Relaxed structures: amorphous Al69Ti16Hf15 oxide

A learned potential made each cell by melting and quenching, and DFT then relaxed it at 0 K.

A cell of the glass, with its volume free (Al26Hf6O63Ti6), relaxed in r2SCAN+rVV10:
101
Lattice="10.3373 0 0 0 10.3373 0 0 0 10.3373" pbc="T T T"
O 8.618 3.988 0.082
O 8.666 6.573 0.074
O 1.838 6.77 0.28
Al 4.546 0.984 0.691
Al 1.849 1.577 0.707
O 9.005 1.718 0.713
Hf 10.331 7.538 0.695
O 7.132 8.856 0.928
O 4.07 4.312 0.957
Al 8.271 10.312 1.015
O 0.771 3.038 1.086
O 4.354 6.953 1.094
O 9.749 9.354 1.306
Ti 8.411 5.148 1.361
O 6.154 1.63 1.564
O 6.636 5.382 1.637
O 3.293 2.14 1.824
Al 2.736 6.939 1.902
Hf 5.314 8.603 1.861
O 9.966 5.952 2.105
O 4.122 10.23 2.176
O 1.175 0.788 2.311
O 1.269 8.024 2.323
Hf 9.897 2.173 2.529
Al 3.445 3.853 2.543
O 2.383 5.329 2.685
Al 0.524 9.546 2.703
O 8.369 0.728 2.763
O 8.569 3.743 2.767
Ti 6.562 1.093 3.269
Al 0.747 5.301 3.288
O 3.548 7.921 3.262
Al 3.34 1.019 3.377
Al 6.174 5.517 3.35
O 6.419 9.598 3.357
O 5.953 7.23 3.486
O 4.872 4.379 3.563
O 0.498 3.661 3.911
O 4.928 1.281 4.246
O 2.997 2.788 4.24
O 10.076 9.52 4.286
O 6.897 2.592 4.611
O 8.4 7.554 4.584
O 2.506 10.268 4.588
O 9.396 1.874 4.748
Ti 8.486 3.585 4.651
O 7.317 5.15 4.684
O 0.675 6.369 4.665
Ti 6.741 8.314 4.761
Ti 3.364 8.499 4.901
Al 10.162 7.889 5.096
Hf 4.984 3.143 5.213
Al 1.552 3.093 5.278
Al 9.067 0.269 5.385
O 4.948 9.188 5.503
O 7.373 10.178 5.695
O 3.539 6.784 5.83
O 1.564 8.349 5.846
O 9.274 4.47 6.061
Al 8.123 6.207 6.083
Al 1.816 6.302 6.051
O 2.022 4.481 6.223
Al 1.54 10.23 6.172
O 6.497 7.106 6.313
O 1.375 1.75 6.409
Al 5.748 0.191 6.461
O 9.507 7.374 6.678
O 5.251 1.878 6.838
O 4.993 4.438 6.817
O 10.066 10.049 6.789
Hf 4.813 6.51 7.414
O 2.705 0.017 7.565
Al 9.171 4.178 7.809
O 8.065 5.554 7.838
O 1.507 6.233 7.776
Al 9.604 8.684 7.86
O 5.548 9.731 7.991
Al 2.082 4.535 8.092
Al 2.026 1.544 8.169
Al 4.834 3.084 8.25
O 3.015 2.997 8.322
O 8.554 2.647 8.425
O 3.52 8.021 8.441
O 8.024 8.463 8.608
O 0.405 4.039 8.66
O 3.675 5.418 8.841
Al 3.902 9.732 8.824
Al 7.665 6.773 8.992
Al 2.009 7.365 8.965
O 0.469 8.325 9.124
O 5.941 6.902 9.152
O 6.003 4.1 9.322
Al 6.587 9.302 9.428
O 0.838 1.495 9.457
O 5.227 1.829 9.535
O 7.522 0.42 9.743
Hf 7.18 2.396 9.945
Al 10.043 2.8 9.872
O 3.022 0.611 10.054
Ti 4.933 5.399 10.302
O 4.995 9.542 10.319

A cell of the glass, with its volume free (Al26Hf5O61Ti6), relaxed in r2SCAN+rVV10:
98
Lattice="10.2556 0 0 0 10.2556 0 0 0 10.2556" pbc="T T T"
O 0.141 9.098 0.009
O 1.198 2.914 0.114
Al 3.251 9.761 0.069
O 7.634 9.988 0.212
Al 9.787 3.377 0.428
O 6.561 7.764 0.385
O 8.374 2.342 0.452
O 9.15 7.191 0.66
O 3.472 3.732 0.828
Al 0.87 7.554 0.799
Al 5.993 9.446 0.917
O 5.982 3.369 1.171
O 2.698 8.434 1.171
O 3.372 0.701 1.305
Ti 7.676 6.639 1.534
Al 7.867 1.038 1.6
Al 1.823 3.944 1.583
O 1.766 5.939 1.633
O 6.071 0.831 1.732
O 8.039 4.883 1.87
Hf 4.442 2.274 2.04
O 0.094 3.734 2.047
Hf 3.882 6.863 1.993
O 5.702 6.088 2.228
O 9.171 0.048 2.299
O 5.063 8.653 2.437
Al 6.333 4.479 2.56
O 0.458 7.878 2.599
O 7.744 7.885 3.034
Ti 2.954 9.949 2.981
O 2.594 3.362 3.107
O 1.383 0.513 3.246
Al 9.313 8.771 3.217
O 8.072 1.96 3.426
O 5.063 3.611 3.441
Al 1.223 6.487 3.463
Hf 9.065 3.853 3.591
Al 9.904 0.915 3.701
O 3.101 5.944 3.747
O 3.817 1.085 3.768
Al 6.198 8.522 3.931
O 10.04 5.548 3.961
O 7.238 4.739 4.062
O 2.982 8.571 4.205
O 0.231 2.443 4.367
Al 3.77 4.349 4.364
Ti 2.091 1.987 4.542
O 6.69 10.046 4.534
O 9.588 9.744 4.712
Al 7.171 1.37 4.931
O 0.821 7.187 5.139
O 5.755 7.559 5.366
O 3.2 3.206 5.6
O 8.846 3.976 5.676
Al 6.856 4.407 5.717
Ti 9.454 6.197 5.694
Al 2.201 8.062 5.685
O 6.29 2.655 5.792
O 5.031 4.901 5.818
O 1.895 1.007 5.938
O 8.559 7.846 5.887
O 8.438 1.204 6.219
Al 4.679 6.534 6.357
Al 8.746 9.658 6.374
O 7.56 5.779 6.657
O 2.937 6.684 6.661
Al 9.101 2.704 6.895
Al 7.052 7.569 6.905
O 4.442 0.448 6.995
O 1.907 9.051 7.04
Hf 4.612 2.649 7.058
O 0.036 5.838 7.285
Al 2.689 0.438 7.394
O 7.039 9.35 7.383
O 0.284 2.587 7.742
O 5.508 7.062 7.831
Al 1.699 6.155 7.921
O 9.617 9.421 7.955
O 2.997 2.132 8.133
O 8.019 3.6 8.051
Al 5.708 10.229 8.139
Ti 8.572 5.453 8.516
O 8.129 7.297 8.505
O 6.041 1.651 8.561
O 5.018 3.995 8.582
O 2.339 4.69 8.624
Al 0.978 9.005 8.597
Al 1.606 3.018 8.674
O 2.195 10.203 9.073
O 1.391 7.317 9.196
Al 5.826 6.656 9.485
Hf 6.759 3.182 9.579
Al 3.783 4.646 9.645
Ti 8.709 8.76 9.601
O 9.682 4.826 9.715
O 6.998 5.335 9.705
O 4.917 9.575 9.695
O 4.253 6.246 10.234

A cell of the glass, with its volume free (Al26Hf6O63Ti6), relaxed in r2SCAN+rVV10:
101
Lattice="10.3417 0 0 0 10.3417 0 0 0 10.3417" pbc="T T T"
O 8.572 1.508 0.029
Al 8.675 9.449 0.034
O 0.123 3.183 0.146
O 9.492 7.869 0.207
Al 4.312 3.706 0.512
Al 1.271 4.383 0.485
Al 0.996 7.515 0.581
O 3.979 9.989 0.634
Al 0.032 1.506 0.77
O 7.039 9.661 0.778
O 4.862 7.828 0.951
O 4.936 5.339 1.114
O 1.83 1.651 1.336
O 1.55 9.076 1.397
O 9.597 10.186 1.436
O 2.647 6.855 1.625
Al 3.302 8.646 1.675
O 7.333 6.7 1.767
Hf 7.712 1.008 1.889
Al 5.61 6.631 2.082
O 4.062 3.041 2.209
O 9.674 2.188 2.344
O 1.62 4.359 2.276
O 7.089 2.971 2.455
O 0.293 7.162 2.458
Al 2.342 2.732 2.612
Al 0.122 9.048 2.611
Al 1.657 6.04 2.828
O 5.749 0.896 2.86
O 9.331 5.029 2.892
Ti 8.628 6.783 2.961
Al 5.489 2.632 3.16
O 8.859 8.6 3.407
O 3.74 9.006 3.379
Ti 8.644 3.535 3.478
O 8.429 0.708 3.744
Al 10.266 1.314 3.801
O 5.056 6.832 3.767
O 1.774 1.891 4.005
O 0.697 10.043 3.972
Al 5.001 10.14 3.99
O 2.216 6.529 4.407
O 7.616 6.54 4.457
O 6.333 9.131 4.585
Al 3.596 7.652 4.692
Al 8.057 9.629 4.666
O 9.703 2.614 4.819
O 5.135 3.079 4.83
O 7.605 4.154 4.853
Al 2.131 0.168 5.005
O 3.887 0.703 5.037
Al 6.176 7.409 5.13
O 0.097 5.044 5.591
Al 1.006 6.536 5.704
O 2.55 8.845 5.694
O 9.83 7.408 5.796
Ti 3.695 2.447 5.927
O 6.988 1.137 6.111
O 2.471 3.685 6.058
Hf 8.474 5.727 6.223
O 4.634 7.408 6.211
O 8.718 9.73 6.265
O 1.586 1.209 6.439
Hf 6.718 3.139 6.38
Hf 0.481 3.158 6.386
O 7.139 7.423 6.686
O 8.784 3.794 7.01
O 4.827 2.567 7.339
O 6.643 5 7.33
O 1.819 6.576 7.268
Al 9.439 8.426 7.259
Ti 7.817 0.56 7.633
O 9.697 1.489 7.701
Hf 2.827 8.432 7.72
O 0.719 9.027 7.721
Al 5.763 7.133 7.83
Al 0.904 0.424 7.951
O 9.447 6.616 8.108
O 0.58 4.086 8.219
O 7.237 2.351 8.27
Al 0.732 5.815 8.425
O 2.776 10.33 8.433
O 8.502 9.357 8.626
O 4.748 5.813 8.747
O 4.731 8.359 8.705
O 6.021 0.328 8.924
Al 5.483 2.023 8.933
Hf 9.072 3.114 9.012
Al 6.446 5.032 9.168
O 6.899 6.856 9.299
O 2.351 7.543 9.61
O 0.822 0.723 9.69
O 8.189 4.787 9.748
Al 8.587 6.539 9.729
O 3.876 2.105 9.905
O 5.788 3.532 9.886
Al 5.494 9.345 10.091
Ti 2.711 0.742 10.196
O 2.899 4.636 10.225
O 0.534 5.871 10.229
Ti 3.837 6.423 10.182

A cell of the glass, with its volume free (Al26Hf6O63Ti6), relaxed in r2SCAN+rVV10:
101
Lattice="10.3048 0 0 0 10.3048 0 0 0 10.3048" pbc="T T T"
O 0.389 1.157 0.005
Al 1.127 6.384 0.095
O 8.711 9.435 0.453
O 2.908 1.854 0.582
O 3.833 7.746 0.617
Ti 9.884 2.885 0.733
O 5.376 3.593 0.951
Al 5.189 6.768 0.966
O 2.354 9.591 0.986
O 8.217 2.095 1.063
O 6.832 7.485 1.073
Al 1.627 0.845 1.542
Al 4.268 2.316 1.541
O 5.5 0.938 1.608
Hf 8.422 5.942 1.563
O 1.655 6.735 1.708
O 9.9 4.495 1.808
Al 2.715 8.198 2.033
O 0.931 2.498 2.07
Al 9.177 9.184 2.202
O 0.182 0.037 2.523
Ti 7.275 1.463 2.462
O 4.986 6.048 2.583
O 9.45 7.446 2.571
Al 4.581 10.213 2.714
O 7.261 4.892 2.762
O 4.339 8.538 2.875
O 3.103 0.823 2.971
Al 5.476 4.341 3.03
O 4.012 3.211 3.054
O 7.747 9.9 3.099
Al 0.834 6.718 3.304
O 6.482 2.773 3.408
Al 0.759 3.721 3.375
O 1.741 8.31 3.555
O 8.799 1.96 3.668
O 1.807 5.139 3.816
Al 4.993 7.282 3.937
Al 10.259 1.014 3.992
O 5.428 0.442 4.187
Ti 8.108 3.752 4.199
O 9.72 4.494 4.319
O 1.078 2.287 4.54
Hf 3.876 1.81 4.683
Al 6.803 9.738 4.651
O 5.034 4.709 4.861
O 3.623 6.94 4.94
O 6.191 8.121 4.909
O 0.202 6.998 5
Al 0.997 8.606 5.084
O 10.098 9.919 5.142
Ti 3.164 5.26 5.163
O 7.527 5.388 5.16
O 2.995 3.331 5.829
O 7.808 3.01 5.921
Ti 9.059 6.158 5.93
O 2.806 0.727 6.014
O 7.523 10.229 6.221
O 5.266 2.319 6.302
O 8.286 7.659 6.32
Al 1.396 2.412 6.362
Hf 6.309 4.382 6.524
O 1.786 8.594 6.64
Al 9.257 0.054 6.72
O 10.19 1.543 6.822
O 0.416 3.949 6.835
O 5.081 9.809 6.823
O 2.725 5.67 6.987
O 5.665 6.333 7.064
Al 3.313 9.545 7.072
Hf 6.403 8.159 7.161
Al 3.908 2.868 7.402
O 8.233 5.043 7.475
Hf 8.99 3.014 7.656
O 10.282 6.432 7.71
Hf 6.243 0.992 7.812
Al 1.282 5.073 7.856
Al 0.698 8.061 7.94
O 2.254 2.532 8.022
O 4.69 4.328 8.001
Al 4.162 6.151 8.126
O 9.863 9.388 8.109
O 3.934 7.948 8.223
O 6.859 3.097 8.331
O 8.359 1.083 8.417
O 4.58 1.748 8.73
O 7.621 7.444 8.741
O 2.74 10.117 8.678
Al 8.66 6.014 8.895
O 6.411 9.598 8.97
Al 2.864 1.437 9.23
O 9.739 3.649 9.416
Al 9.486 0.171 9.505
O 1.892 5.163 9.466
O 1.472 7.853 9.46
Ti 5.97 4.207 9.672
Al 3.01 8.7 9.707
O 5.059 5.859 9.76
Al 7.319 8.557 10.049
O 7.534 5.077 10.145
O 9.66 6.452 10.285

A cell of the glass, with its volume free (Al26Hf5O61Ti6), relaxed in r2SCAN+rVV10:
98
Lattice="10.3019 0 0 0 10.3019 0 0 0 10.3019" pbc="T T T"
Ti 4.261 9.162 0.053
O 8.478 9.205 0.1
Al 0.179 2.701 0.222
O 2.999 0.04 0.487
Ti 5.052 3.751 0.63
O 1.43 8.238 0.561
O 9.153 1.613 0.674
O 1.601 1.911 0.789
O 3.966 7.486 0.908
O 10.242 4.234 1.02
O 9.456 6.566 1.109
O 2.189 5.781 1.328
Al 6.943 9.393 1.319
Al 7.675 6.05 1.563
O 6.969 7.658 1.553
O 5.154 9.277 1.85
Al 1.986 0.484 1.93
O 5.812 5.588 1.936
Al 0.545 5.606 2.082
Al 2.527 7.524 2.167
Al 9.19 0.995 2.327
Al 5.32 7.337 2.274
O 7.551 0.338 2.408
O 0.285 10.211 2.424
O 4.811 3.367 2.492
O 7.894 4.852 2.896
O 2.743 9.339 2.856
O 0.977 7.17 3.024
Al 6.119 4.456 3.282
O 3.848 7.069 3.346
O 2.557 1.451 3.363
Al 0.139 8.66 3.462
O 8.914 2.163 3.58
Al 4.544 9.542 3.588
O 5.227 0.916 3.657
Al 4.096 2.271 3.708
O 0.204 4.759 3.679
O 8.791 8.384 3.716
Al 6.977 1.299 3.861
Al 8.935 3.891 3.95
O 5.888 8.374 3.986
O 6.646 3.011 4.314
Al 2.176 0.191 4.662
O 5.529 5.299 4.735
Al 7.446 8.714 4.701
Al 4.096 6.332 4.907
O 0.98 9.204 4.892
Al 0.973 5.432 5.145
O 7.456 0.181 5.192
O 3.718 9.806 5.227
O 4.081 3.068 5.289
O 2.692 5.394 5.322
O 8.532 4.446 5.642
O 1.815 1.436 5.894
O 10.29 6.757 5.872
O 7.569 7.452 6.033
Hf 5.889 3.731 6.138
Al 8.674 6.116 6.329
O 4.45 7.336 6.33
O 0.78 4.14 6.372
O 9.588 10.022 6.626
Al 8.145 0.894 6.689
Ti 0.3 8.545 6.684
O 9.485 2.061 6.863
Hf 2.718 3.602 6.855
O 6.836 2.144 7.012
Al 6.086 7.285 7.023
Hf 3.874 9.197 7.139
Al 9.579 3.781 7.205
Ti 0.748 1.008 7.3
O 6.233 5.416 7.339
O 5.943 9.176 7.344
O 1.777 9.408 7.309
O 4.668 3.139 7.69
O 8.916 5.34 7.895
O 1.972 2.248 8.243
O 2.767 5.061 8.18
O 9.773 8.148 8.335
O 7.817 0.414 8.442
O 4.02 0.446 8.533
Hf 5.664 1.749 8.722
O 6.666 7.381 8.79
Al 7.055 9.1 8.809
O 3.63 8.038 8.879
O 9.933 3.442 9.008
O 0.402 0.517 9.118
Al 6.368 5.675 9.1
O 0.684 6.239 9.429
Al 9.092 0.416 9.686
Al 2.684 1.435 9.664
Ti 9.525 5.147 9.73
Hf 2.833 6.274 9.716
O 4.801 5.268 9.845
O 6.03 9.925 10.039
O 4.051 2.482 10.149
O 6.464 2.948 10.136
Ti 10.189 7.899 10.133
O 7.666 5.302 10.223

A cell of the glass, with its volume free (Al26Hf6O63Ti6), relaxed in r2SCAN+rVV10:
101
Lattice="10.3965 0 0 0 10.3965 0 0 0 10.3965" pbc="T T T"
O 3.395 1.108 0.098
Al 8.182 4.373 0.327
Al 1.983 0.001 0.467
O 0.054 8.111 0.495
Al 2.027 5.262 0.712
O 3.452 6.39 0.732
Hf 5.163 0.599 0.975
O 5.166 4.415 1.041
O 6.821 9.287 0.951
Hf 10.394 2.343 1.166
O 2.479 8.907 1.323
O 0.492 0.408 1.372
O 8.442 2.994 1.547
Hf 9.023 9.423 1.472
O 1.351 3.753 1.587
Al 3.835 7.823 1.837
O 7.559 5.157 1.891
Al 1.166 7.849 1.946
O 1.054 6.09 2.011
Ti 5.78 5.219 2.444
O 5.423 7.109 2.433
O 4.746 9.497 2.513
O 8.346 0.442 2.589
O 8.035 7.874 2.58
O 4.216 1.594 2.718
Al 6.402 8.637 2.714
Al 0.642 4.619 3.011
O 0.049 8.681 2.99
Ti 8.211 3.673 3.229
O 10.177 2.899 3.313
O 6.278 3.346 3.33
O 2.794 7.427 3.338
O 4.208 4.723 3.535
O 9.444 5.158 3.506
Al 8.455 6.601 3.69
Al 3.976 0.145 3.917
Ti 4.673 2.889 3.974
O 2.28 9.993 4.111
Al 3.105 5.885 4.18
Al 8.093 0.34 4.342
O 6.768 9.555 4.277
O 1.709 4.841 4.39
O 7.124 5.582 4.412
Al 0.625 9.515 4.404
O 8.104 2.203 4.611
O 9.857 0.323 4.792
Al 10.105 2.067 4.899
Al 2.851 8.357 5
O 4.736 1.402 5.132
O 9.096 7.337 5.163
O 4.322 9.297 5.156
O 1.428 2.238 5.279
O 3.494 6.746 5.627
O 1.133 8.294 5.662
O 3.734 3.518 5.874
Ti 1.944 3.737 5.95
Al 7.029 6.075 6.102
O 6.076 7.531 6.127
O 7.701 0.353 6.309
Hf 5.977 9.497 6.292
Al 7.81 2.18 6.441
O 9.535 2.855 6.445
Ti 10.216 7.037 6.526
O 0.965 5.654 6.824
Al 4.544 2.123 6.906
O 6.276 2.834 6.903
Al 4.555 6.837 7.048
O 8.391 6.028 7.245
O 5.86 5.556 7.457
O 5.24 0.539 7.639
O 4.189 8.558 7.581
O 10.065 0.356 7.771
O 3.009 1.339 7.773
O 1.564 3.496 7.843
Al 8.258 0.064 8.208
O 3.449 5.98 8.189
O 10.148 7.892 8.243
O 8.06 1.864 8.33
Hf 10.211 2.35 8.331
O 7.07 9.139 8.284
Al 1.888 5.21 8.366
Ti 3.724 10.055 8.472
O 4.592 3.087 8.686
Al 7.311 5.877 8.669
Al 6.398 2.614 8.796
Al 0.174 9.493 8.921
Al 2.859 2.457 9.241
O 1.882 9.673 9.224
O 6.892 4.25 9.445
Hf 4.708 5.096 9.587
O 6.05 6.845 9.61
O 0.982 5.8 9.716
Al 10.051 6.877 9.738
O 1.158 1.865 9.822
Al 6.269 8.584 9.764
O 9.064 9.993 9.84
O 9.569 3.432 9.914
O 2.824 4.18 9.896
O 8.591 6.001 9.961
O 4.736 9.463 9.996
O 6.281 1.666 10.293
